Relaxed surfaces of KSn2Sb2 (R-3m)

Miller indices refer to the conventional cell with roughly a = 4.3 Å, c = 30.9 Å. A slab's termination, or an adsorbate's site, needn't be the most stable one. Unless it was free, the lattice is the bulk crystal's, which may come from another functional.

A (11-23) slab (6 K, 12 Sb and 12 Sn atoms), relaxed in r2SCAN+rVV10 with the first 12 atoms held:
30
Lattice="7.4534 0 0 -1.2422 10.5796 0 0 0 27.7363" pbc="T T F"
Sn 0 2.205 11.53
Sn 2.484 4.437 11.993
Sb 4.969 5.877 12.292
K 2.484 8.392 12.815
Sb 1.242 0.327 13.337
Sn 3.727 1.767 13.636
Sn 6.211 3.999 14.1
Sb 1.242 5.439 14.399
K 6.211 7.954 14.921
Sb 3.727 10.469 15.444
Sn 0 1.329 15.743
Sn 2.484 3.562 16.207
Sn 0.543 4.603 7.964
Sb 3.306 6.296 8.1
K 2.291 9.695 8.271
Sb 1.126 1.814 8.816
Sn 5.362 4.895 9.546
Sn 3.552 2.649 9.947
Sb 1.327 6.366 10.159
K 6.126 8.766 10.468
Sb 5.003 0.632 11.251
Sb 4.935 5.134 16.485
K 2.57 7.58 17.269
Sb -0.085 9.98 17.577
Sn 6.386 3.118 17.789
Sn 4.576 0.872 18.19
Sb 1.359 3.952 18.921
K 6.405 6.651 19.465
Sb 5.39 10.05 19.636
Sn 1.941 1.163 19.772

A (1 0 -1 13) slab (6 K, 12 Sb and 12 Sn atoms), relaxed in r2SCAN+rVV10:
30
Lattice="4.3032 0 0 -2.1516 19.1857 0 0 0 28.3963" pbc="T T F"
Sb 2.152 0.052 8.069
Sn 0 1.788 8.249
K 0 15.827 9.087
Sn 2.152 5.511 9.559
Sb 0 12.484 9.967
Sb 0 3.689 10.323
Sn 2.152 10.927 11.028
K 2.152 19.112 11.205
Sn 0 8.469 11.879
Sb 2.152 15.632 11.951
Sb 2.152 6.563 12.288
Sn 0 13.782 12.585
K 2.152 3.157 13.166
Sb 0 18.915 13.915
Sn 2.152 11.524 13.964
Sn 2.152 17.072 14.432
Sb 0 9.681 14.482
K 0 6.253 15.231
Sn 0 14.814 15.811
Sb 0 2.848 16.108
Sb 2.152 12.964 16.445
Sn 2.152 0.942 16.517
K 2.152 9.484 17.191
Sn 2.152 17.669 17.368
Sb 2.152 5.721 18.073
Sb 0 16.113 18.43
Sn 0 3.899 18.838
K 0 12.769 19.309
Sn 2.152 7.622 20.147
Sb 0 9.358 20.328

A (10-14) slab (5 K, 10 Sb and 10 Sn atoms), relaxed in r2SCAN+rVV10 with the first 13 atoms held:
25
Lattice="4.3032 0 0 0 11.4886 0 0 0 33.4624" pbc="T T F"
Sb 0 8.098 12.242
K 0 0 13.371
Sb 0 3.391 14.5
Sn 2.152 5.254 14.984
Sn 0 7.847 15.118
Sb 2.152 9.71 15.602
K 2.152 1.612 16.731
Sb 2.152 5.002 17.86
Sn 0 6.866 18.344
Sn 2.152 9.458 18.478
Sb 0 11.322 18.962
K 0 3.224 20.091
Sb 0 6.614 21.22
Sb 3.429 0.971 8.574
Sn 1.278 2.94 8.659
K 1.659 9.794 9.756
Sb 2.291 1.68 11.136
Sn 4.193 3.838 11.616
Sn 2.156 6.194 12.202
Sn 2.147 8.518 21.26
Sn 0.11 10.875 21.846
Sb 2.012 1.544 22.326
K 2.644 4.918 23.707
Sn 3.025 0.283 24.804
Sb 0.874 2.253 24.888

A (0001) slab (2 K, 4 Sb and 4 Sn atoms), relaxed in r2SCAN+rVV10:
10
Lattice="4.3032 0 0 -2.1516 3.7267 0 0 0 33.9972" pbc="T T F"
Sn 0 0 7.858
Sb 0 2.484 9.288
K 0 0 11.848
Sb 2.152 1.242 14.396
Sn 0 0 15.861
Sn 0 2.484 18.136
Sb 2.152 1.242 19.601
K 0 2.484 22.15
Sb 0 0 24.709
Sn 0 2.484 26.139

A (1 0 -1 10) slab (6 K, 12 Sb and 12 Sn atoms), relaxed in r2SCAN+rVV10:
30
Lattice="4.3032 0 0 0 16.1745 0 0 0 28.9246" pbc="T T F"
Sb 2.152 0.376 7.884
Sn 0 2.104 8.102
K 2.152 13.105 8.337
Sb 2.152 9.709 8.753
Sn 0 8.071 9.631
Sn 2.152 5.553 10.131
Sb 0 3.625 10.495
K 0 16.111 10.968
Sb 0 12.627 11.166
Sn 2.152 10.704 11.511
Sn 0 8.241 12.596
Sb 2.152 6.343 12.908
K 2.152 2.822 13.264
Sb 2.152 15.425 13.692
Sn 0 13.491 13.928
Sn 2.152 11.27 14.996
Sb 0 9.336 15.233
K 0 5.765 15.661
Sb 0 2.244 16.017
Sn 2.152 0.346 16.328
Sn 0 14.058 17.414
Sb 2.152 12.134 17.759
K 2.152 8.65 17.957
Sb 2.152 4.962 18.429
Sn 0 3.034 18.793
Sn 2.152 0.515 19.293
Sb 0 15.052 20.172
K 0 11.656 20.587
Sn 2.152 6.483 20.823
Sb 0 8.211 21.04

A (1 1 -2 15) slab (14 K, 28 Sb and 28 Sn atoms), relaxed in r2SCAN+rVV10 with the first 28 atoms held:
70
Lattice="14.9068 0 0 -1.2422 14.9343 0 0 0 26.1564" pbc="T T F"
Sn 6.211 2.833 10.915
Sn 13.665 2.833 10.915
Sb 0 12.066 11.198
Sb 7.453 12.066 11.198
Sb 1.242 3.853 11.974
Sb 8.696 3.853 11.974
K 2.484 7.185 12.332
K 9.938 7.185 12.332
Sn 2.484 13.086 12.257
Sn 9.938 13.086 12.257
Sn 2.484 1.283 12.407
Sn 9.938 1.283 12.407
Sb 3.727 10.516 12.69
Sb 11.18 10.516 12.69
Sb 4.969 2.303 13.466
Sb 12.422 2.303 13.466
Sn 6.211 11.536 13.749
Sn 13.665 11.536 13.749
K 6.211 5.635 13.824
K 13.665 5.635 13.824
Sn 4.969 14.667 13.899
Sn 12.422 14.667 13.899
Sb 0 8.966 14.182
Sb 7.453 8.966 14.182
Sb 1.242 0.753 14.959
Sb 8.696 0.753 14.959
Sn 2.484 9.986 15.242
Sn 9.938 9.986 15.242
Sb 10.076 2.45 7.645
K 6.737 1.384 7.741
Sn 14.008 5.526 7.925
Sb 1.236 0.303 8.184
Sn 0.546 2.989 8.557
Sb 7.687 6.504 8.827
Sb 1.251 7.082 8.979
K 2.314 10.431 9.096
K 9.725 10.257 9.253
Sn 9.727 4.59 9.455
Sn 2.737 4.724 9.458
Sb 3.773 13.549 9.627
Sn 3.571 1.079 9.674
Sn 11.331 1.194 9.722
Sb 11.177 13.522 9.689
Sb 12.357 5.476 10.318
Sb 5.452 5.567 10.431
K 13.682 8.765 10.793
Sn 13.652 14.63 10.771
K 6.128 8.904 10.852
Sn 5.993 14.538 11.132
Sn 8.914 13.216 15.024
K 10.021 3.915 15.305
K 2.467 4.054 15.363
Sn 1.255 13.124 15.386
Sb 10.697 7.253 15.726
Sb 3.792 7.343 15.838
Sn 4.818 11.625 16.435
Sn 12.578 11.74 16.483
Sb 3.729 14.231 16.467
Sb 11.134 14.204 16.529
Sn 13.412 8.095 16.699
Sn 6.422 8.23 16.702
K 6.424 2.563 16.903
K 13.835 2.389 17.061
Sb -0.009 5.737 17.177
Sb 8.462 6.315 17.329
Sn 0.696 9.831 17.6
Sb 0.007 12.516 17.972
Sn 2.141 7.293 18.232
K 9.413 11.436 18.416
Sb 6.073 10.369 18.512

A (11-26) slab (12 K, 24 Sb and 24 Sn atoms), relaxed in r2SCAN+rVV10 with the first 22 atoms held:
60
Lattice="11.4886 0 0 -3.2237 14.5541 0 0 0 27.4819" pbc="T T F"
K 8.265 6.92 11.754
K 6.653 14.197 11.754
Sn 4.623 2.296 12.191
Sn 3.011 9.573 12.191
Sb 0.167 2.582 12.739
Sb -1.445 9.859 12.739
Sb 6.486 0.164 12.755
Sb 4.874 7.441 12.755
Sn 2.03 0.45 13.304
Sn 0.418 7.727 13.304
K 8.265 3.103 13.741
K 6.653 10.38 13.741
Sn 3.011 5.756 14.178
Sn 1.399 13.033 14.178
Sb 4.874 3.624 14.742
Sb 10.044 6.042 14.726
Sb 3.263 10.901 14.742
Sb 8.432 13.319 14.726
Sn 0.418 3.91 15.291
Sn -1.194 11.187 15.291
K 6.653 6.563 15.728
K 5.041 13.84 15.728
K 5.141 1.529 6.673
Sn 3.46 11.682 8.265
Sn 5.141 4.696 8.368
Sb 2.54 3.305 8.582
Sb 0.837 10.49 8.628
Sb 5.601 9.44 8.684
Sb 7.706 1.671 8.964
K 10.609 3.307 9.298
K 8.838 10.638 9.318
Sn 3.47 0.986 9.882
Sn 4.498 7.1 9.879
Sn 1.842 8.217 9.864
Sn 2.864 14.138 9.961
Sb 6.627 3.754 10.636
Sb 0.066 6.289 10.807
Sb 4.916 11.234 10.781
Sb -1.56 13.617 10.774
Sn 2.146 4.292 11.42
Sn 0.493 11.605 11.384
Sn 2.936 1.879 16.098
Sn 1.284 9.191 16.062
Sb 10.002 2.249 16.701
Sb 3.364 7.194 16.675
Sb 1.766 14.42 16.708
Sb 8.291 9.729 16.846
Sn -2.658 13.9 17.52
Sn 1.588 5.266 17.618
Sn -1.068 6.383 17.603
Sn -0.041 12.497 17.6
K 6.08 2.845 18.163
K 4.309 10.176 18.184
Sb 7.212 11.812 18.518
Sb 9.317 4.043 18.798
Sb 2.592 2.993 18.854
Sb 0.889 10.178 18.9
Sn -1.711 8.787 19.114
Sn -0.031 1.801 19.217
K -1.712 11.954 20.809

A (1 1 -2 18) slab (8 K, 16 Sb and 16 Sn atoms), relaxed in r2SCAN+rVV10:
40
Lattice="7.4534 0 0 2.4845 16.5517 0 0 0 26.2996" pbc="T T F"
Sb 6.495 10.989 7.831
Sn 8.632 9.024 7.906
K 8.404 14.755 8.27
Sb 7.48 1.334 9.112
Sb 4.144 9.886 9.064
Sn 5.064 7.089 9.231
Sn 6.468 3.959 9.525
K 4.831 13.242 9.753
Sb 7.536 8.048 10.415
Sb 6.216 16.319 10.441
Sn 2.264 2.232 10.663
Sn 1.269 5.479 10.789
K 8.731 11.283 11.022
Sn 6.183 0.695 11.651
Sb 2.42 14.613 11.747
Sb 3.785 6.414 11.771
Sn 4.985 3.836 12.112
K 5.007 9.584 12.484
Sn 5.007 15.381 12.849
Sb 6.195 12.773 13.013
Sb 7.469 4.766 13.287
Sn 1.204 2.158 13.451
K 1.204 7.956 13.816
Sn 8.68 13.703 14.188
Sb 2.426 11.126 14.529
Sn 4.997 0.293 14.648
Sb 3.791 2.926 14.552
K 4.934 6.257 15.277
Sn 4.943 12.061 15.51
Sn 3.947 15.308 15.637
Sb 7.449 1.221 15.859
Sb 6.129 9.492 15.884
K 1.38 4.298 16.547
Sn 7.196 13.58 16.775
Sn 8.601 10.451 17.068
Sb 2.067 7.653 17.235
Sb 6.185 16.205 17.188
K 5.26 2.784 18.029
Sn 5.032 8.516 18.394
Sb 7.17 6.55 18.468

A (1 0 -1 13) slab (12 K, 24 Sb and 24 Sn atoms), relaxed in r2SCAN+rVV10:
60
Lattice="8.6065 0 0 -2.1516 19.1857 0 0 0 27.6325" pbc="T T F"
K 6.428 18.73 7.633
Sb 2.154 15.785 8.439
Sb 6.457 15.542 8.507
Sb 2.137 6.279 8.744
Sn 0.003 8.066 8.743
Sb 6.476 6.278 8.754
Sn 4.307 7.981 8.826
Sn 0.099 14.148 9.538
Sn 4.209 14.145 9.536
K 2.198 3.036 9.881
K 6.396 3.036 9.886
Sn 6.467 11.693 10.303
Sn 2.145 11.697 10.357
Sb -0.017 18.849 10.461
Sb 4.322 18.852 10.492
Sb -0.005 9.826 10.979
Sb 4.314 9.835 10.96
Sn 2.15 17.027 11.058
Sn 6.458 16.962 11.075
K 0.011 6.245 11.878
K 4.289 6.214 11.915
Sn 0.004 14.69 12.458
Sn 4.302 14.691 12.453
Sb 4.301 2.718 12.687
Sb -0.004 2.75 12.662
Sb 2.153 12.835 13.005
Sb 6.457 12.837 12.963
Sn 2.127 0.827 13.1
Sn 6.473 0.833 13.136
K 2.156 9.404 13.816
K 6.451 9.417 13.817
Sn 2.133 17.988 14.496
Sn 6.48 17.994 14.532
Sb 6.454 5.986 14.627
Sb 2.15 5.984 14.669
Sb 4.305 16.103 14.946
Sb 0.004 16.071 14.971
Sn -0.004 4.131 15.175
Sn 4.304 4.13 15.18
K 4.318 12.607 15.717
K -0.011 12.576 15.754
Sn 6.456 1.795 16.574
Sn 2.149 1.86 16.558
Sb 0.005 8.995 16.654
Sb 4.293 8.987 16.672
Sb 2.133 19.155 17.141
Sb -2.134 19.158 17.171
Sn 2.139 7.128 17.33
Sn 6.462 7.124 17.275
K 2.21 15.785 17.746
K 6.408 15.785 17.751
Sn -0.099 4.673 18.095
Sn 4.398 4.676 18.096
Sn 4.3 10.84 18.807
Sn -0.003 10.756 18.889
Sb 2.13 12.543 18.878
Sb 6.47 12.542 18.888
Sb 2.149 3.279 19.126
Sb 6.452 3.036 19.194
K 2.178 0.091 19.999

A (1 1 -2 21) slab (18 K, 36 Sb and 36 Sn atoms), relaxed in r2SCAN+rVV10:
90
Lattice="14.9068 0 0 -1.2422 18.2795 0 0 0 26.5333" pbc="T T F"
Sb -0.538 12.679 7.561
K 14.81 0.545 7.659
Sn 9.922 10.657 7.957
Sn 1.87 11.474 8.158
Sb 8.15 12.953 8.371
Sb 8.715 3.138 8.67
Sb 1.314 3.385 8.67
K 9.569 16.565 8.89
K 2.548 16.553 8.988
Sn 6.474 8.903 9.229
Sn 13.588 8.862 9.222
Sb 5.804 11.785 9.21
Sn 7.823 5.736 9.329
Sb 12.39 11.586 9.302
Sn 0.271 5.895 9.375
Sb 5.023 1.418 9.834
Sb 12.362 1.403 9.879
K 13.626 14.793 10.215
Sn 3.624 3.885 10.281
Sn 10.909 3.861 10.331
Sb 1.113 9.861 10.436
K 6.231 14.991 10.364
Sn 2.566 7.351 10.514
Sb 8.877 9.758 10.545
Sn 9.967 7.154 10.803
Sb 0.037 18.022 10.978
Sn -0.051 2.337 11.06
Sn 7.396 2.366 11.183
Sb 7.449 18.068 11.161
K 2.767 12.855 11.423
K 9.916 12.977 11.463
Sb 5.052 8.153 11.666
Sn 13.591 5.335 11.832
Sn 6.185 5.489 11.818
Sb 12.499 7.979 11.761
Sb 11.153 16.234 12.236
Sn 3.763 0.563 12.302
Sb 3.722 16.197 12.341
Sn 11.197 0.566 12.4
K 13.588 11.207 12.607
K 6.392 11.184 12.746
Sb 1.265 6.227 12.878
Sn 2.444 3.588 12.997
Sn 9.857 3.644 13.162
Sb 8.632 6.267 13.185
Sb 0.064 14.337 13.349
Sn 13.745 16.96 13.371
Sn 6.251 17.016 13.536
Sb 7.43 14.377 13.656
K 2.304 9.42 13.787
K 10.014 9.396 13.926
Sn 13.647 1.758 14.133
Sn 6.175 1.761 14.232
Sb 4.974 4.407 14.192
Sb 12.45 4.37 14.297
Sn 2.511 15.114 14.715
Sn 10.012 15.268 14.701
Sb 11.104 12.625 14.772
Sb 3.644 12.451 14.867
K 13.686 7.627 15.07
K 5.929 7.749 15.11
Sb 1.247 2.536 15.372
Sn 1.3 18.238 15.35
Sn 8.747 18.267 15.473
Sb 8.659 2.582 15.556
Sn 13.636 13.45 15.73
Sb -0.181 10.846 15.989
Sn 6.129 13.253 16.019
Sb 7.582 10.742 16.097
K 2.464 5.613 16.17
Sn 12.693 16.742 16.202
K 9.977 5.811 16.319
Sn 5.072 16.718 16.252
Sb 4.915 0.906 16.7
Sb 12.483 0.921 16.655
Sb 11.213 9.018 17.232
Sn 8.425 14.708 17.159
Sn 0.873 14.868 17.204
Sb 2.892 8.819 17.323
Sn 2.222 11.701 17.305
Sn 10.014 11.742 17.311
K 6.147 4.05 17.545
K 14.034 4.038 17.643
Sb 7.382 17.218 17.863
Sb -0.019 17.465 17.864
Sb 0.546 7.651 18.163
Sn 6.826 9.129 18.376
Sn 13.681 9.947 18.577
K 10.034 1.779 18.875
Sb 9.233 7.925 18.972

A (10-17) slab (6 K, 12 Sb and 12 Sn atoms), relaxed in r2SCAN+rVV10:
30
Lattice="4.3032 0 0 -2.1516 13.5245 0 0 0 30.3459" pbc="T T F"
Sb 2.152 0.264 7.626
K 2.152 3.828 7.75
Sb 2.152 7.399 8.067
Sn 2.152 11.98 8.215
Sn 0 9.194 8.473
Sb 0 2.802 10.432
Sn 2.152 0.856 10.469
K 0 6.317 10.849
Sn 2.152 11.779 11.183
Sb 0 9.876 11.276
Sn 0 3.216 13.279
Sb 2.152 5.149 13.496
K 2.152 8.708 13.823
Sn 2.152 0.841 13.977
Sb 2.152 12.404 13.966
Sn 2.152 5.495 16.369
Sb 0 7.457 16.38
K 0 11.152 16.523
Sb 2.152 1.188 16.85
Sn 0 3.12 17.067
Sb 2.152 9.985 19.069
Sn 0 8.081 19.162
K 0 0.02 19.497
Sb 0 3.534 19.914
Sn 2.152 5.481 19.877
Sn 2.152 10.666 21.873
Sn 0 7.88 22.131
Sb 0 12.462 22.279
K 2.152 2.508 22.596
Sb 2.152 6.072 22.72

A (1 0 -1 19) slab (7 K, 14 Sb and 14 Sn atoms), relaxed in r2SCAN+rVV10 with the first 17 atoms held:
35
Lattice="4.3032 0 0 -2.1516 25.7755 0 0 0 28.9483" pbc="T T F"
Sn 2.152 17.327 12.182
Sn 2.152 11.861 12.273
Sb 2.152 22.468 12.832
K 2.152 3.413 12.976
Sb 0 10.132 13.121
Sn 0 20.74 13.68
Sn 0 15.273 13.771
Sb 2.152 0.105 14.33
K 0 6.825 14.474
Sb 2.152 13.545 14.618
Sn 2.152 24.152 15.178
Sn 2.152 18.686 15.268
Sb 0 3.518 15.828
K 2.152 10.238 15.972
Sb 0 16.957 16.116
Sn 2.152 1.789 16.675
Sn 0 22.098 16.766
Sn 0 1.266 8.301
Sb 0 25.303 8.377
Sn 2.152 5.113 9.11
K 0 22.17 9.952
Sb 0 3.421 10.108
Sn 0 8.39 10.827
Sb 0 19.007 11.282
Sb 2.152 6.634 11.597
K 2.152 25.736 11.559
Sb 2.152 7.016 17.351
K 0 13.689 17.39
Sb 2.152 20.418 17.667
Sn 0 5.26 18.121
Sb 0 10.229 18.84
K 2.152 17.256 18.997
Sn 2.152 8.537 19.838
Sn 0 12.384 20.647
Sb 2.152 14.122 20.571
